Relaxed structures: Fm-3m Ar(100) on Pnma SrCO3(101)

4 cells of Ar(100) on 1 of SrCO3(101), with [001] along [010]; the film is strained by −0.7% and −1.3% in the plane and +1.9% along its normal. The learned potential PET-MAD placed the film on the substrate, for up to three pairs of terminations. DFT then relaxed up to 6 Å on each side of the interface, with the rest of the substrate held and the rest of the film rigid, and the same atoms of each slab alone.

The interface (Ar28C16O48Sr16), relaxed in r2SCAN+rVV10:
108
Lattice="5.1074 0 0 0 10.2787 0 0 0 51.2" pbc="T T F"
O 2.699 10.059 6.58
O 4.949 10.053 6.584
C 3.825 0.295 6.901
Sr 1.27 1.914 7.062
O 0.164 4.204 7.407
O 2.385 4.184 7.433
O 3.827 1.422 7.561
C 1.277 4.77 7.682
Sr 1.274 8.334 7.719
O 1.282 5.925 8.291
O 3.829 7.765 8.419
Sr 3.829 5.321 9.202
C 3.829 8.764 9.224
O 1.277 1.886 9.497
O 2.717 9.292 9.604
O 4.94 9.289 9.608
C 1.278 3.012 10.13
Sr 3.83 1.368 10.162
O 2.391 3.546 10.479
O 0.164 3.553 10.467
O 2.717 6.633 11.356
O 4.944 6.63 11.361
C 3.831 7.151 11.742
Sr 1.277 8.806 11.69
O 0.158 0.875 12.227
O 2.395 0.875 12.227
O 3.831 8.241 12.432
Sr 1.277 4.817 12.5
C 1.277 1.408 12.6
O 3.831 4.31 13.282
O 1.277 2.426 13.393
C 3.831 5.328 14.075
Sr 3.831 1.919 14.175
O 1.277 8.774 14.243
O 2.712 5.861 14.448
O 4.949 5.861 14.448
C 1.277 9.864 14.934
Sr 3.831 8.209 14.985
O 0.158 0.116 15.309
O 2.395 0.116 15.309
O 2.712 3.217 16.204
O 4.949 3.217 16.204
Sr 1.277 5.403 16.527
C 3.831 3.748 16.579
O 0.158 7.751 17.065
O 2.395 7.751 17.065
Sr 1.277 1.415 17.337
O 3.831 4.838 17.27
C 1.277 8.283 17.438
O 3.831 0.907 18.119
O 1.277 9.302 18.23
C 3.831 1.925 18.912
Sr 3.831 8.794 19.012
O 1.277 5.37 19.08
O 2.712 2.458 19.285
O 4.949 2.458 19.285
Sr 3.83 4.81 19.81
C 1.277 6.449 19.792
O 0.162 6.971 20.173
O 2.391 6.971 20.173
O 2.714 10.065 21.05
O 4.944 10.066 21.051
C 3.829 0.324 21.397
Sr 1.276 1.974 21.361
O 0.161 4.328 21.91
O 2.389 4.329 21.909
O 3.829 1.447 22.036
C 1.275 4.851 22.294
Sr 1.275 8.292 22.326
O 1.275 5.846 23.106
O 3.828 7.7 23.199
Sr 3.828 5.288 23.807
C 3.828 8.837 23.841
O 1.274 1.918 23.957
O 2.716 9.406 24.123
O 4.94 9.405 24.127
Sr 3.827 1.411 24.484
C 1.272 3.044 24.624
O 0.144 3.558 24.945
O 2.398 3.562 24.945
Ar 3.662 7.126 26.744
Ar 1.108 9.668 27.82
Ar 3.671 2.114 27.881
Ar 1.124 4.779 28.061
Ar 1.101 2.1 30.687
Ar 3.657 4.688 30.734
Ar 1.1 7.27 30.741
Ar 3.654 9.814 30.655
Ar 3.655 2.116 33.364
Ar 1.101 4.685 33.364
Ar 3.655 7.255 33.364
Ar 1.101 9.825 33.364
Ar 1.101 2.116 36.002
Ar 3.655 4.685 36.002
Ar 1.101 7.255 36.002
Ar 3.655 9.825 36.002
Ar 3.655 2.116 38.639
Ar 1.101 4.685 38.639
Ar 3.655 7.255 38.639
Ar 1.101 9.825 38.639
Ar 1.095 2.108 41.461
Ar 3.649 4.678 41.461
Ar 1.095 7.247 41.461
Ar 3.649 9.817 41.461
Ar 3.636 2.094 44.229
Ar 1.083 4.663 44.229
Ar 3.636 7.233 44.229
Ar 1.083 9.803 44.229

The strained slab of Fm-3m Ar(100) alone (Ar28), relaxed in r2SCAN+rVV10:
28
Lattice="5.1074 0 0 0 10.2787 0 0 0 30.24" pbc="T T F"
Ar 3.672 2.111 6.92
Ar 1.127 4.692 6.92
Ar 3.68 7.269 6.923
Ar 1.114 9.828 6.918
Ar 1.138 2.135 9.687
Ar 3.685 4.707 9.682
Ar 1.141 7.274 9.68
Ar 3.685 9.848 9.686
Ar 3.703 2.152 12.457
Ar 1.15 4.722 12.457
Ar 3.703 7.291 12.457
Ar 1.15 9.861 12.457
Ar 1.15 2.152 15.095
Ar 3.703 4.722 15.095
Ar 1.15 7.291 15.095
Ar 3.703 9.861 15.095
Ar 3.703 2.152 17.732
Ar 1.15 4.722 17.732
Ar 3.703 7.291 17.732
Ar 1.15 9.861 17.732
Ar 1.144 2.144 20.554
Ar 3.697 4.714 20.554
Ar 1.144 7.284 20.554
Ar 3.697 9.853 20.554
Ar 3.685 2.13 23.322
Ar 1.131 4.7 23.322
Ar 3.685 7.27 23.322
Ar 1.131 9.839 23.322
